Relaxed structures from a DFT study of a regular Hf atom (as a self-trapping site) near the interface of amorphous HfO2 on amorphous SiO2

They can include metastable forms and reference structures, such as a clean host or a free molecule. Learned potentials proposed many of the starting structures, and made any amorphous part.

A periodic cell (Hf40O150Si35), relaxed in HSE06:
225
Lattice="11 0 0 0 11 0 0 0 24.3671" pbc="T T T"
O 7.014 3.681 0.096
Si 7.975 2.37 0.208
Hf 8.031 7.349 0.17
Hf 3.326 10.776 0.215
O 1.21 3.267 0.569
O 0.801 8.759 0.583
O 7.004 1.255 0.935
Hf 4.325 7.611 0.888
O 9.292 2.798 1.091
Hf 10.586 4.612 1.156
O 6.237 8.025 1.221
O 1.658 0.274 1.271
O 9.01 8.701 1.421
Hf 10.83 10.432 1.414
O 8.722 5.811 1.497
Hf 7.25 10.078 1.484
O 3.983 0.906 1.873
O 3.475 9.3 1.857
O 8.99 0.136 1.981
Hf 2.224 2.101 2.083
O 0.648 5.852 2.296
O 4.146 3.39 2.523
O 3.437 6.709 2.455
Hf 5.639 1.962 2.698
O 0.136 1.327 2.894
O 5.832 10.8 2.929
O 7.369 3.005 2.984
O 0.192 9.121 3.005
Hf 9.23 1.865 3.116
O 9.815 4.105 3.231
Hf 7.912 4.955 3.232
Hf 1.623 7.619 3.224
O 7.531 9.141 3.317
O 1.47 3.418 3.418
Hf 9.325 8.29 3.43
Hf 3.724 10.46 3.494
O 5.991 5.5 3.64
Hf 4.019 5.104 3.67
O 2.528 1.002 3.929
Hf 0.389 4.964 4.33
O 8.346 6.67 4.323
O 8.184 0.581 4.377
O 10.92 7.093 4.411
O 2.771 8.749 4.441
O 5.323 1.685 4.619
O 2.191 5.971 4.573
Hf 6.666 10.106 4.854
Hf 1.124 1.949 5.039
O 10.009 2.308 5.172
O 4.676 10.175 5.214
O 3.878 3.893 5.302
O 9.29 9.087 5.339
O 7.676 4.43 5.443
O 6.143 8.176 5.461
O 4.477 6.301 5.55
Hf 6.552 6.225 5.692
O 0.295 0.155 5.789
O 1.283 3.871 5.818
O 10.186 5.287 6.031
Hf 9.211 0.307 6.096
Hf 4.126 8.377 6.127
Hf 9.87 7.293 6.224
Hf 4.423 2.204 6.331
Hf 9.116 3.597 6.581
Hf 2.759 5.163 6.57
O 2.416 1.651 6.652
O 7.31 10.625 6.697
O 8.073 6.789 7.041
O 8.351 1.832 7.106
O 0.473 8.074 7.136
O 2.756 9.714 7.389
Hf 0.802 10.102 7.386
O 4.895 0.557 7.512
O 5.905 2.892 7.542
O 3.209 7.018 7.468
O 3.436 3.708 7.905
O 5.086 8.766 7.897
O 9.791 10.402 7.86
O 10.989 3.064 7.994
O 1.246 5.563 7.969
O 5.849 5.785 8.024
Hf 6.765 0.986 8.192
O 8.736 4.182 8.533
Hf 1.839 2.286 8.579
Hf 1.709 7.421 8.782
O 0.889 0.51 8.859
Hf 7.805 6.065 8.919
Hf 4.043 10.345 8.941
Hf 5.119 4.017 9.18
Hf 10.88 4.641 9.24
O 9.796 6.502 9.22
Hf 4.9 7.36 9.31
O 3.397 1.302 9.497
O 8.456 1.2 9.584
O 0.474 8.961 9.556
O 6.126 10.478 9.591
O 3.218 8.488 9.679
O 6.955 7.628 9.758
Hf 10.088 10.949 9.834
O 3.786 5.777 9.907
O 6.068 2.263 9.969
O 1.483 3.657 10.104
O 6.841 4.712 10.184
Hf 8.011 3.038 10.364
O 1.078 6.289 10.475
O 9.097 9.303 10.621
Hf 10.432 7.703 10.844
O 4.059 3.624 10.944
O 9.817 3.853 10.889
Hf 7.076 9.345 10.953
O 3.93 10.576 11.237
O 10.629 1.145 11.291
O 5.16 8.317 11.263
Hf 4.244 1.667 11.397
Hf 2.573 4.957 11.358
O 9.018 6.662 11.892
O 7.485 10.878 12.112
Si 4.204 9.287 12.163
O 2.579 1.91 12.41
O 8.205 2.377 12.371
Hf 10.336 2.632 12.488
O 0.362 7.97 12.538
O 5.674 1.685 12.781
Si 7.179 1.187 12.965
O 0.814 4.167 12.997
O 3.404 5.807 12.992
O 7.281 8.193 12.957
O 2.986 8.656 13.013
Si 8.437 7.075 13.31
O 5.257 9.752 13.35
Si 1.912 1.436 13.796
O 0.341 1.722 13.913
O 2.129 10.861 13.956
O 7.781 5.855 14.146
Si 0.082 7.663 14.079
Si 6.167 8.654 14.102
O 9.632 4.059 14.314
Si 4.287 6.024 14.314
O 5.34 7.295 14.324
O 9.481 7.838 14.293
Si 2.373 9.354 14.36
O 7.59 0.912 14.508
Si 0.248 4.588 14.472
O 5.07 4.62 14.581
O 0.41 6.169 14.585
O 2.741 2.209 14.941
O 1.019 8.67 14.907
Si 8.383 4.756 15.168
O 7.056 9.38 15.246
O 3.428 9.301 15.585
O 7.195 3.817 15.745
O 3.466 6.303 15.703
Si 7.67 10.844 15.708
O 0.685 3.947 15.878
Si 5.571 3.925 15.956
O 4.911 2.481 16.286
O 9.181 10.896 16.312
Si 3.36 2.021 16.404
O 9.146 5.434 16.41
O 6.742 0.288 16.942
O 3.084 0.525 16.911
O 0.265 1.476 16.876
Si 3.346 9.957 17.058
Si 0.874 2.972 17.157
O 5.058 4.857 17.193
Si 4.202 6.244 17.152
O 2.472 2.93 17.417
O 5.324 7.386 17.378
Si 9.989 0.677 17.491
O 4.727 9.854 17.815
Si 8.925 5.733 17.982
O 2.33 9.104 17.978
O 7.612 6.585 18.16
Si 6.161 10.412 18.152
O 9.119 1.824 18.268
O 3.106 6.527 18.304
O 0.13 3.493 18.503
O 10.18 6.559 18.533
Si 6.44 7.571 18.535
O 7.029 9.081 18.475
O 10.398 10.615 18.64
O 8.684 4.357 18.778
Si 2.589 7.896 19.036
Si 9.658 3.122 19.091
O 6.036 0.337 19.441
O 1.218 7.572 19.753
Si 10.675 7.231 19.909
O 5.899 7.18 20.01
Si 9.906 10.216 20.135
O 3.625 8.38 20.195
O 9.891 8.609 20.243
O 8.427 10.771 20.44
Si 7.027 0.52 20.679
O 9.648 2.892 20.702
O 7.194 2.102 20.843
O 10.475 6.173 21.12
Si 4.722 7.556 21.061
O 10.899 10.903 21.211
O 3.964 6.254 21.648
Si 8.342 2.868 21.669
O 7.796 4.335 22.041
O 6.31 10.923 21.981
O 5.402 8.466 22.236
O 0.989 1.884 22.601
O 1.003 7.538 22.644
Si 0.426 0.35 22.663
O 5.191 4.218 22.68
Si 10.652 6.587 22.681
O 2.589 4.12 22.767
Si 3.871 5.148 22.848
Si 6.134 9.705 22.992
O 1.726 10.302 22.966
O 8.533 2.055 23.07
Si 6.669 4.627 23.178
O 9.395 7.434 23.156
Si 1.976 2.812 23.512
O 6.748 6.152 23.605
Si 1.577 8.705 23.565
O 10.779 5.343 23.714
O 3.174 8.633 23.848
O 7.497 9.326 23.777
O 10.455 0.06 23.886
O 3.108 1.804 24.086
O 3.906 5.95 24.238
O 5.267 10.26 24.259

A periodic cell (Hf40O150Si35, charge -1, net moment 1 μB), relaxed in HSE06:
225
Lattice="11 0 0 0 11 0 0 0 24.3671" pbc="T T T"
O 7.016 3.684 0.08
Si 7.976 2.372 0.203
Hf 8.034 7.348 0.179
Hf 3.333 10.789 0.206
O 1.224 3.265 0.558
O 0.8 8.773 0.582
O 7.002 1.26 0.923
Hf 4.324 7.622 0.892
O 9.295 2.803 1.076
O 1.665 0.289 1.244
Hf 10.583 4.616 1.161
O 6.24 8.02 1.223
O 9.002 8.701 1.429
Hf 10.835 10.455 1.422
O 8.723 5.803 1.481
Hf 7.255 10.086 1.497
O 3.982 0.92 1.861
O 3.482 9.312 1.852
O 8.988 0.147 1.977
Hf 2.218 2.107 2.088
O 0.646 5.863 2.289
O 3.435 6.721 2.45
O 4.143 3.4 2.521
Hf 5.639 1.974 2.698
O 0.138 1.327 2.848
O 5.832 10.816 2.924
O 7.375 3.009 2.972
O 0.195 9.139 3.001
Hf 9.237 1.876 3.122
O 9.817 4.118 3.218
Hf 7.908 4.965 3.241
Hf 1.626 7.634 3.225
O 7.538 9.172 3.333
O 1.463 3.425 3.413
Hf 9.325 8.306 3.443
Hf 3.729 10.471 3.494
O 5.989 5.509 3.635
Hf 4.019 5.113 3.679
O 2.525 1.009 3.918
Hf 0.391 4.982 4.329
O 8.349 6.684 4.301
O 8.206 0.599 4.381
O 10.931 7.114 4.413
O 2.772 8.769 4.433
O 5.335 1.696 4.614
O 2.193 5.986 4.565
Hf 6.667 10.141 4.88
Hf 1.138 1.972 5.05
O 10.033 2.337 5.145
O 4.674 10.196 5.216
O 3.878 3.903 5.3
O 9.307 9.088 5.344
O 7.686 4.449 5.425
O 4.476 6.318 5.545
O 6.148 8.195 5.459
Hf 6.55 6.245 5.706
O 0.301 0.174 5.756
O 1.291 3.895 5.81
O 10.195 5.314 6.018
Hf 9.208 0.314 6.126
Hf 4.131 8.397 6.143
Hf 9.895 7.32 6.244
Hf 4.439 2.206 6.345
O 2.418 1.658 6.647
Hf 9.137 3.617 6.566
Hf 2.767 5.176 6.581
O 7.324 10.668 6.697
O 8.085 6.82 7.029
O 8.421 1.853 7.133
O 0.506 8.096 7.142
Hf 0.843 10.133 7.341
O 2.794 9.731 7.362
O 4.91 0.599 7.531
O 5.877 2.95 7.541
O 3.218 7.031 7.477
O 9.838 10.353 7.84
O 3.42 3.717 7.907
O 5.104 8.771 7.892
O 0.004 3.075 7.967
O 1.248 5.586 7.958
O 5.853 5.818 7.992
Hf 6.808 1.092 8.281
O 8.776 4.242 8.484
Hf 1.844 2.291 8.587
O 0.903 0.506 8.824
Hf 1.712 7.433 8.799
Hf 7.798 6.073 8.9
Hf 4.076 10.38 8.937
Hf 5.106 4.018 9.202
Hf 10.874 4.647 9.223
O 9.793 6.52 9.217
Hf 4.894 7.371 9.31
O 3.378 1.306 9.516
O 0.476 8.948 9.601
O 6.106 10.477 9.603
O 8.466 1.015 9.66
O 3.223 8.513 9.67
O 6.946 7.617 9.771
Hf 10.129 10.874 9.839
O 3.78 5.788 9.912
O 5.962 2.229 10.046
O 1.485 3.663 10.093
O 6.833 4.702 10.136
Hf 7.987 2.998 10.237
O 1.073 6.281 10.472
O 9.101 9.262 10.658
O 9.835 3.8 10.822
Hf 10.425 7.672 10.863
Hf 7.077 9.357 10.934
O 4.037 3.642 10.973
O 10.698 1.079 11.29
O 5.156 8.329 11.275
O 3.934 10.594 11.261
Hf 4.262 1.677 11.415
Hf 2.548 4.95 11.375
O 9.016 6.623 11.913
Si 4.2 9.299 12.175
O 7.429 10.823 12.175
O 8.224 2.305 12.341
O 2.574 1.923 12.427
Hf 10.311 2.592 12.413
O 0.366 7.925 12.556
O 5.672 1.688 12.825
Si 7.179 1.178 12.973
O 0.795 4.181 12.959
O 3.385 5.812 13.012
O 7.268 8.172 12.962
O 2.965 8.67 13.007
Si 8.421 7.056 13.317
O 5.226 9.742 13.392
Si 1.876 1.44 13.788
O 0.318 1.78 13.915
O 2.024 10.854 13.943
Si 0.071 7.626 14.093
Si 6.162 8.646 14.105
O 7.755 5.849 14.166
O 9.609 4.051 14.304
Si 4.276 6.024 14.326
O 5.331 7.289 14.346
O 9.47 7.816 14.302
Si 2.33 9.359 14.346
Si 0.227 4.555 14.442
O 7.595 0.917 14.527
O 5.053 4.615 14.594
O 0.392 6.135 14.607
O 1.006 8.636 14.922
O 2.727 2.158 14.958
Si 8.373 4.743 15.167
O 7.055 9.372 15.252
O 3.39 9.338 15.571
O 3.462 6.3 15.724
Si 7.675 10.835 15.706
O 7.186 3.805 15.754
O 0.67 3.92 15.856
Si 5.563 3.912 15.96
O 4.903 2.469 16.292
O 9.189 10.871 16.312
Si 3.354 2.01 16.416
O 9.133 5.42 16.415
O 0.271 1.456 16.877
O 6.764 0.28 16.957
O 3.089 0.531 16.977
Si 0.868 2.961 17.138
Si 3.341 9.956 17.056
O 5.052 4.837 17.206
Si 4.205 6.228 17.165
O 2.464 2.938 17.412
O 5.34 7.359 17.389
Si 9.993 0.659 17.484
O 4.744 9.821 17.771
Si 8.931 5.716 17.985
O 2.337 9.098 17.984
Si 6.162 10.394 18.146
O 7.63 6.579 18.195
O 9.119 1.806 18.26
O 3.117 6.522 18.324
O 0.123 3.481 18.488
O 10.194 6.535 18.537
Si 6.447 7.558 18.548
O 7.031 9.068 18.486
O 10.402 10.602 18.641
O 8.681 4.34 18.778
Si 2.595 7.894 19.043
Si 9.657 3.104 19.082
O 6.014 0.309 19.443
O 1.222 7.571 19.757
Si 10.679 7.221 19.909
O 5.898 7.173 20.022
Si 9.902 10.206 20.133
O 3.631 8.388 20.199
O 9.89 8.598 20.237
O 8.418 10.757 20.426
Si 7.018 0.506 20.67
O 9.646 2.874 20.694
O 7.192 2.089 20.824
O 10.48 6.171 21.126
Si 4.722 7.559 21.069
O 10.887 10.899 21.212
O 3.955 6.26 21.649
Si 8.336 2.856 21.657
O 7.79 4.326 22.018
O 6.312 10.92 21.982
O 5.405 8.468 22.241
O 0.984 1.887 22.592
O 1.005 7.543 22.646
Si 0.422 0.352 22.662
O 5.192 4.227 22.67
Si 10.656 6.59 22.688
O 2.59 4.124 22.758
Si 3.871 5.153 22.849
Si 6.141 9.704 22.999
O 1.722 10.304 22.953
O 8.525 2.05 23.06
Si 6.673 4.631 23.165
O 9.398 7.438 23.159
Si 1.983 2.809 23.501
O 6.761 6.157 23.583
Si 1.576 8.714 23.567
O 10.785 5.343 23.713
O 3.173 8.64 23.844
O 7.504 9.327 23.778
O 10.452 0.065 23.884
O 3.127 1.797 24.034
O 3.911 5.956 24.236
O 5.273 10.258 24.261

A periodic cell (Hf40O150Si35, charge -1, net moment 1 μB), relaxed in HSE06:
225
Lattice="11 0 0 0 11 0 0 0 24.3671" pbc="T T T"
O 7.024 3.696 0.06
Si 7.982 2.385 0.189
Hf 8.038 7.362 0.166
Hf 3.335 10.787 0.215
O 1.211 3.279 0.551
O 0.804 8.78 0.57
O 7.013 1.276 0.922
Hf 4.328 7.618 0.898
O 9.297 2.82 1.069
Hf 10.587 4.628 1.159
O 6.242 8.022 1.209
O 1.667 0.29 1.256
O 9.017 8.723 1.409
Hf 10.838 10.452 1.406
O 8.72 5.838 1.5
Hf 7.267 10.101 1.491
O 3.998 0.921 1.857
O 3.488 9.316 1.855
O 9.002 0.161 1.968
Hf 2.24 2.123 2.066
O 0.655 5.874 2.282
O 4.154 3.403 2.523
O 3.443 6.726 2.465
Hf 5.65 1.978 2.7
O 0.15 1.369 2.86
O 5.845 10.82 2.925
O 7.38 3.025 2.972
O 0.197 9.14 2.99
Hf 9.239 1.891 3.113
O 9.822 4.133 3.214
Hf 7.906 4.98 3.247
Hf 1.627 7.638 3.228
O 7.54 9.16 3.31
O 1.491 3.452 3.398
Hf 9.33 8.296 3.419
Hf 3.74 10.479 3.492
O 5.989 5.515 3.641
Hf 4.019 5.112 3.692
O 2.538 1.022 3.898
Hf 0.394 4.994 4.326
O 8.357 6.684 4.331
O 8.202 0.605 4.364
O 10.929 7.114 4.399
O 2.758 8.786 4.438
O 5.343 1.702 4.616
O 2.197 5.991 4.578
Hf 6.68 10.122 4.873
Hf 1.128 1.982 4.996
O 10.018 2.35 5.144
O 4.688 10.186 5.209
O 3.88 3.9 5.317
O 9.292 9.085 5.308
O 7.674 4.446 5.434
O 6.157 8.183 5.457
O 4.483 6.304 5.561
O 0.281 0.176 5.653
Hf 6.551 6.238 5.732
O 1.283 3.89 5.807
O 10.198 5.317 6.013
Hf 9.191 0.345 6.11
Hf 4.129 8.384 6.137
Hf 9.854 7.318 6.223
Hf 4.455 2.2 6.348
O 2.418 1.647 6.605
Hf 9.123 3.629 6.575
Hf 2.763 5.157 6.594
O 7.317 10.691 6.684
O 8.079 6.808 7.063
O 0.496 8.05 7.121
O 8.44 1.857 7.173
Hf 0.856 10.097 7.184
O 2.8 9.711 7.324
O 4.888 0.602 7.549
O 3.178 7.021 7.455
O 5.874 2.948 7.568
O 9.849 10.265 7.743
O 3.403 3.688 7.939
O 5.095 8.749 7.882
O 0.022 3.068 7.994
O 1.263 5.529 8.014
O 5.854 5.802 8.026
Hf 6.799 1.084 8.32
Hf 1.833 2.245 8.511
O 8.83 4.275 8.471
O 0.893 0.456 8.645
Hf 1.688 7.423 8.793
Hf 7.792 6.038 8.943
Hf 4.054 10.364 8.935
Hf 5.118 3.995 9.244
Hf 10.842 4.642 9.235
O 9.795 6.498 9.265
Hf 4.906 7.377 9.324
O 3.293 1.26 9.524
O 0.444 8.909 9.613
O 6.075 10.444 9.596
O 8.463 0.938 9.69
O 3.203 8.496 9.652
Hf 10.135 10.751 9.732
O 6.933 7.592 9.807
O 3.821 5.782 9.925
O 5.86 2.17 10.083
O 6.865 4.625 10.148
O 1.403 3.544 10.271
Hf 7.998 2.883 10.409
O 1.087 6.259 10.484
O 9.088 9.231 10.678
O 9.866 3.68 10.843
Hf 10.418 7.646 10.906
O 3.979 3.642 11.027
Hf 7.07 9.365 10.957
O 10.911 0.885 11.108
O 5.131 8.339 11.293
O 3.896 10.588 11.275
Hf 4.204 1.663 11.405
Hf 2.606 5.063 11.446
Hf 0.264 2.607 11.87
O 8.985 6.603 11.912
Si 4.185 9.307 12.204
O 7.304 10.824 12.207
O 7.865 2.369 12.315
O 2.359 1.894 12.36
O 0.376 7.851 12.591
O 5.441 1.558 12.922
Si 7.014 1.189 13.006
O 1.017 4.352 12.97
O 3.488 5.911 13.015
O 7.263 8.184 12.968
O 2.916 8.713 13.013
Si 8.394 7.037 13.32
O 5.191 9.725 13.436
Si 1.813 1.431 13.839
O 0.298 1.944 13.778
O 1.887 10.854 14
Si 0.058 7.585 14.133
Si 6.179 8.669 14.13
O 7.704 5.852 14.167
O 9.638 4.157 14.299
O 9.455 7.78 14.303
Si 0.238 4.55 14.421
Si 4.332 6.053 14.372
O 5.377 7.31 14.425
Si 2.274 9.36 14.365
O 7.481 0.943 14.549
O 5.066 4.62 14.612
O 0.421 6.128 14.682
O 2.771 2.124 14.92
O 0.965 8.631 14.95
Si 8.395 4.768 15.154
O 7.072 9.395 15.269
O 3.354 9.351 15.564
Si 7.67 10.869 15.71
O 7.218 3.815 15.762
O 0.703 3.882 15.821
O 3.496 6.308 15.759
Si 5.602 3.911 15.968
O 4.936 2.462 16.271
O 9.206 10.91 16.263
Si 3.391 2.006 16.398
O 9.094 5.491 16.419
O 0.309 1.441 16.855
O 6.813 0.284 17.012
O 3.122 0.536 16.98
Si 0.896 2.953 17.117
Si 3.356 9.959 17.051
O 5.071 4.815 17.226
Si 4.24 6.216 17.199
O 2.496 2.94 17.377
O 5.393 7.324 17.432
Si 10.012 0.663 17.454
O 4.779 9.797 17.715
Si 8.961 5.73 17.996
O 2.362 9.11 17.999
O 9.153 1.81 18.241
Si 6.173 10.382 18.162
O 7.687 6.592 18.327
O 3.149 6.53 18.352
O 0.167 3.464 18.478
O 10.252 6.527 18.526
O 7.037 9.065 18.537
Si 6.475 7.549 18.608
O 10.4 10.597 18.613
O 8.728 4.337 18.764
Si 9.694 3.1 19.068
Si 2.618 7.906 19.058
O 5.985 0.288 19.464
O 1.246 7.586 19.775
Si 10.702 7.227 19.901
O 5.9 7.168 20.072
Si 9.907 10.21 20.109
O 3.647 8.414 20.214
O 9.903 8.602 20.219
O 8.424 10.761 20.41
Si 7.021 0.506 20.663
O 9.666 2.867 20.682
O 7.204 2.09 20.803
O 10.488 6.181 21.121
Si 4.719 7.576 21.097
O 10.894 10.902 21.192
Si 8.35 2.856 21.636
O 3.935 6.287 21.676
O 7.799 4.326 21.994
O 6.332 10.938 21.993
O 5.402 8.487 22.266
Si 0.432 0.353 22.643
O 1.001 1.887 22.58
O 1.016 7.542 22.645
O 5.199 4.244 22.65
Si 10.657 6.602 22.681
O 2.595 4.13 22.762
Si 3.875 5.16 22.856
O 1.734 10.307 22.944
O 8.532 2.058 23.047
Si 6.145 9.726 23.007
Si 6.685 4.64 23.14
O 9.406 7.46 23.15
Si 1.978 2.819 23.501
O 6.782 6.165 23.559
Si 1.585 8.717 23.558
O 10.773 5.358 23.712
O 7.509 9.344 23.783
O 10.465 0.07 23.869
O 3.18 8.641 23.85
O 3.114 1.817 24.073
O 3.926 5.945 24.254
O 5.279 10.286 24.268

A periodic cell (Hf40O150Si35, charge -2), relaxed in HSE06:
225
Lattice="11 0 0 0 11 0 0 0 24.3671" pbc="T T T"
O 7.015 3.633 0.075
Si 7.989 2.321 0.181
Hf 8.014 7.327 0.182
Hf 3.295 10.753 0.2
O 0.721 8.737 0.549
O 1.222 3.231 0.577
O 6.997 1.201 0.875
Hf 4.285 7.589 0.929
O 9.311 2.756 1.041
Hf 10.577 4.616 1.153
O 6.211 8.006 1.246
O 1.617 0.247 1.262
O 8.704 5.711 1.339
Hf 10.81 10.384 1.439
O 8.966 8.624 1.509
Hf 7.29 10.051 1.539
O 3.477 9.288 1.833
O 3.915 0.885 1.856
O 8.999 0.144 1.991
Hf 2.159 2.072 2.141
O 0.585 5.862 2.339
O 4.112 3.332 2.496
O 3.367 6.69 2.472
Hf 5.619 1.911 2.595
O 5.794 10.761 2.843
O 0.161 1.321 2.907
O 7.361 2.924 2.891
O 0.182 9.068 3.042
O 9.771 4.142 3.136
Hf 7.835 4.887 3.067
Hf 9.274 1.893 3.158
Hf 1.578 7.53 3.336
O 1.47 3.439 3.447
O 7.622 9.298 3.444
O 5.91 5.459 3.459
Hf 3.659 10.429 3.494
Hf 9.332 8.278 3.586
Hf 3.954 5.036 3.663
O 2.537 1.022 3.979
O 8.188 6.663 4.044
Hf 0.302 4.9 4.433
O 2.767 8.745 4.438
O 8.323 0.632 4.454
O 5.469 1.579 4.538
O 2.159 5.931 4.609
O 10.875 7.038 4.567
Hf 6.587 10.31 4.856
Hf 1.118 1.995 5.122
O 10.12 2.65 5.079
O 4.591 10.277 5.228
O 3.892 3.839 5.274
O 7.626 4.448 5.273
O 6.094 8.304 5.342
Hf 6.594 6.357 5.426
O 4.533 6.288 5.53
O 9.337 8.932 5.536
O 0.263 0.207 5.824
O 1.346 3.9 5.877
O 10.137 5.27 6.14
Hf 9.197 0.073 6.232
Hf 4.423 2.072 6.208
Hf 4.146 8.431 6.19
Hf 8.946 3.621 6.55
Hf 2.838 5.162 6.623
Hf 9.98 7.249 6.585
O 2.422 1.627 6.675
O 7.279 10.624 6.7
O 7.947 6.722 6.949
O 8.539 1.758 7.074
O 0.668 8.132 7.21
O 5.857 2.881 7.313
O 2.899 9.82 7.309
Hf 0.955 10.154 7.395
O 4.946 0.623 7.535
O 3.28 7.042 7.514
O 3.471 3.722 7.933
O 1.282 5.612 7.937
O 5.164 8.755 7.906
O 9.908 10.247 7.932
O 0.074 3.022 8.019
Hf 6.857 1.178 8.274
O 5.736 5.774 8.266
O 8.877 4.324 8.481
Hf 1.903 2.331 8.616
O 0.966 0.5 8.888
Hf 7.731 6.073 8.903
O 9.768 6.709 8.897
Hf 1.821 7.382 8.956
Hf 4.148 10.457 8.969
Hf 5.337 3.865 9.076
Hf 10.896 4.657 9.153
Hf 4.871 7.417 9.359
O 8.54 1.06 9.628
O 3.423 1.342 9.573
O 3.251 8.706 9.637
O 6.165 10.505 9.571
O 0.545 8.918 9.682
O 6.948 7.65 9.786
Hf 10.183 10.922 9.892
O 3.369 6.183 10.049
O 5.99 2.138 10.108
O 1.511 3.682 10.106
Hf 8.035 3.044 10.218
O 6.923 4.712 10.25
O 0.851 6.2 10.455
O 9.116 9.327 10.678
O 9.88 3.853 10.806
Hf 10.376 7.671 10.779
O 4.114 3.801 10.863
Hf 7.092 9.407 10.918
O 5.158 8.422 11.302
O 10.734 1.122 11.36
Hf 4.31 1.826 11.442
Hf 2.523 4.961 11.401
O 4.031 10.732 11.367
O 8.917 6.62 11.778
Si 4.235 9.397 12.229
O 7.377 10.866 12.19
O 8.257 2.331 12.372
Hf 10.314 2.68 12.407
O 2.641 2.181 12.512
O 0.339 7.849 12.484
O 5.7 1.799 12.886
O 7.234 8.174 12.944
Si 7.189 1.228 12.996
O 0.785 4.301 12.951
O 2.96 8.745 12.99
O 3.388 5.838 13.067
Si 8.368 7.02 13.212
O 5.229 9.762 13.497
O 1.825 10.914 13.612
Si 1.877 1.514 13.763
O 0.358 1.974 13.957
Si 0.039 7.618 14.026
O 7.715 5.807 14.068
Si 6.194 8.658 14.139
O 9.431 7.749 14.202
Si 2.19 9.495 14.219
O 9.625 4.101 14.32
Si 4.278 6.052 14.371
O 5.354 7.31 14.433
O 7.626 0.93 14.546
Si 0.242 4.605 14.454
O 5.039 4.628 14.638
O 0.412 6.186 14.664
O 0.899 8.729 14.809
O 2.768 1.878 15.057
Si 8.357 4.779 15.135
O 7.148 9.372 15.253
O 3.164 9.655 15.492
Si 7.787 10.829 15.695
O 7.197 3.828 15.758
O 3.473 6.324 15.782
O 0.696 3.966 15.87
Si 5.574 3.904 15.977
O 9.334 10.872 16.23
O 4.944 2.447 16.308
O 9.079 5.527 16.367
Si 3.404 1.975 16.508
O 0.369 1.469 16.878
O 6.994 0.251 17.035
Si 3.375 10.02 17.03
Si 0.918 2.994 17.135
O 5.052 4.8 17.242
Si 4.19 6.18 17.227
O 3.18 0.591 17.302
Si 10.078 0.66 17.443
O 2.517 3.017 17.385
O 4.908 9.794 17.364
O 5.308 7.303 17.528
Si 8.948 5.736 17.957
O 2.494 9.066 17.982
Si 6.2 10.344 18.085
O 9.181 1.805 18.193
O 7.648 6.564 18.272
O 3.077 6.446 18.375
O 0.171 3.476 18.501
O 10.226 6.541 18.502
O 6.983 9.016 18.579
O 10.457 10.608 18.619
O 8.724 4.327 18.695
Si 6.442 7.497 18.651
Si 9.684 3.094 19.044
Si 2.632 7.863 19.056
O 5.918 0.24 19.387
O 1.218 7.644 19.737
Si 10.684 7.239 19.882
O 5.93 7.078 20.127
Si 9.887 10.213 20.09
O 3.681 8.335 20.208
O 9.863 8.604 20.192
O 8.392 10.774 20.288
Si 6.966 0.458 20.59
O 9.593 2.853 20.65
O 7.134 2.041 20.777
O 10.472 6.181 21.09
Si 4.727 7.498 21.129
O 10.816 10.891 21.225
Si 8.281 2.811 21.614
O 3.917 6.219 21.688
O 6.334 10.826 21.912
O 7.732 4.277 21.99
O 5.393 8.411 22.298
O 0.92 1.864 22.612
O 0.974 7.538 22.609
Si 0.368 0.325 22.679
O 5.161 4.186 22.704
Si 10.637 6.572 22.666
O 2.56 4.082 22.772
Si 3.838 5.108 22.888
O 1.675 10.278 22.948
O 8.494 2.009 23.015
Si 6.129 9.682 23.004
O 9.367 7.403 23.144
Si 6.652 4.592 23.172
Si 1.953 2.763 23.512
O 6.739 6.118 23.589
Si 1.535 8.688 23.559
O 10.809 5.33 23.683
O 7.485 9.318 23.807
O 10.407 0.025 23.905
O 3.126 8.596 23.855
O 3.101 1.73 23.977
O 5.218 10.282 24.195
O 3.879 5.911 24.273
